Relaxed crystal structures

NaBeAsO4 (I-4), relaxed in r2SCAN+rVV10:
{"group": "I-4", "cell": {"a": 4.871, "c": 6.991}, "sites": [["Na", "2a", 0, 0, 0], ["Be", "2c", 0, 0.5, 0.25], ["As", "2b", 0, 0, 0.5], ["O", "8g", 0.1437, 0.2507, 0.3674]]}

Be2Si2AsP3 (C2), relaxed in r2SCAN+rVV10:
{"group": "C2", "cell": {"a": 11.496, "b": 5.158, "c": 5.163, "beta": 116.53}, "sites": [["Be", "4c", 0.1281, 0, 0.8702], ["Si", "4c", 0.1268, 0.4866, 0.3823], ["As", "2a", 0, 0.7615, 0], ["P", "2b", 0, 0.2278, 0.5], ["P", "4c", 0.2501, 0.2423, 0.2375]]}

Ba2Ca2As2O (I4/mmm), relaxed in r2SCAN:
{"group": "I4/mmm", "cell": {"a": 4.711, "c": 17.005}, "sites": [["Ba", "4e", 0, 0, 0.1686], ["Ca", "4c", 0, 0.5, 0], ["As", "4e", 0, 0, 0.3752], ["O", "2a", 0, 0, 0]]}

AsP (R3m), relaxed in r2SCAN+rVV10:
{"group": "R3m", "cell": {"a": 3.421, "c": 16.06}, "sites": [["As", "3a", 0, 0, 0], ["P", "3a", 0, 0, 0.2521]]}

AlSi6As (R3m), relaxed in r2SCAN+rVV10:
{"group": "R3m", "cell": {"a": 7.808, "c": 9.527}, "sites": [["Al", "3a", 0, 0, 0], ["As", "3a", 0, 0, 0.2575], ["Si", "9b", 0.17, 0.83, 0.3415], ["Si", "9b", 0.1647, 0.8353, 0.5886]]}

NaBeAsO4 (I-4), relaxed in r2SCANh:
{"group": "I-4", "cell": {"a": 4.873, "c": 7.054}, "sites": [["Na", "2a", 0, 0, 0], ["Be", "2c", 0, 0.5, 0.25], ["As", "2b", 0, 0, 0.5], ["O", "8g", 0.1395, 0.2512, 0.3687]]}
